Relaxed crystal structures

Hf2Ni12P7 (P-6), relaxed in r2SCAN:
{"group": "P-6", "cell": {"a": 8.929, "c": 3.55}, "sites": [["Hf", "1a", 0, 0, 0], ["Hf", "1d", "1/3", "2/3", 0.5], ["Ni", "3j", 0.1018, 0.3966, 0], ["Ni", "3j", 0.3896, 0.2139, 0], ["Ni", "3k", 0.0543, 0.7704, 0.5], ["Ni", "3k", 0.5385, 0.1134, 0.5], ["P", "1e", "2/3", "1/3", 0], ["P", "3j", 0.0798, 0.6272, 0], ["P", "3k", 0.2555, 0.0426, 0.5]]}

Ni2P (Fm-3m), relaxed in r2SCAN:
{"group": "Fm-3m", "cell": {"a": 5.202}, "sites": [["P", "4a", 0, 0, 0], ["Ni", "8c", 0.25, 0.25, 0.25]]}

NiP (Pbca), relaxed in r2SCAN:
{"group": "Pbca", "cell": {"a": 5.997, "b": 4.851, "c": 6.873}, "sites": [["Ni", "8c", 0.1935, 0.0152, 0.102], ["P", "8c", 0.5567, 0.1743, 0.1124]]}

Ni4P3 (P4/mmm), relaxed in r2SCAN:
{"group": "P4/mmm", "cell": {"a": 3.68, "c": 7.134}, "sites": [["P", "1a", 0, 0, 0], ["Ni", "4i", 0, 0.5, 0.1827], ["P", "2h", 0.5, 0.5, 0.3502]]}

Ni3P2 (I4/mmm), relaxed in r2SCAN:
{"group": "I4/mmm", "cell": {"a": 3.695, "c": 19.317}, "sites": [["P", "4e", 0, 0, 0.0553], ["Ni", "8g", 0, 0.5, 0.1168], ["P", "4e", 0, 0, 0.3166], ["Ni", "4d", 0, 0.5, 0.25]]}

HfNi4P4 (P4/mmm), relaxed in r2SCAN:
{"group": "P4/mmm", "cell": {"a": 3.675, "c": 9.271}, "sites": [["Hf", "1a", 0, 0, 0], ["P", "2h", 0.5, 0.5, 0.1205], ["Ni", "4i", 0, 0.5, 0.2509], ["P", "2g", 0, 0, 0.3857]]}

NiP2 (Pbca), relaxed in r2SCAN:
{"group": "Pbca", "cell": {"a": 5.44, "b": 5.504, "c": 10.871}, "sites": [["Ni", "8c", -0.0025, 0.1863, 0.1279], ["P", "8c", 0.1247, 0.8144, 0.071], ["P", "8c", 0.887, 0.5736, 0.1785]]}

NiP2 (C2/c), relaxed in r2SCAN:
{"group": "C2/c", "cell": {"a": 12.919, "b": 5.516, "c": 5.553, "beta": 117.8}, "sites": [["Ni", "8f", 0.1518, 0.2412, 0.0456], ["P", "8f", 0.0975, 0.1192, 0.3468], ["P", "8f", 0.1584, 0.3832, 0.6856]]}
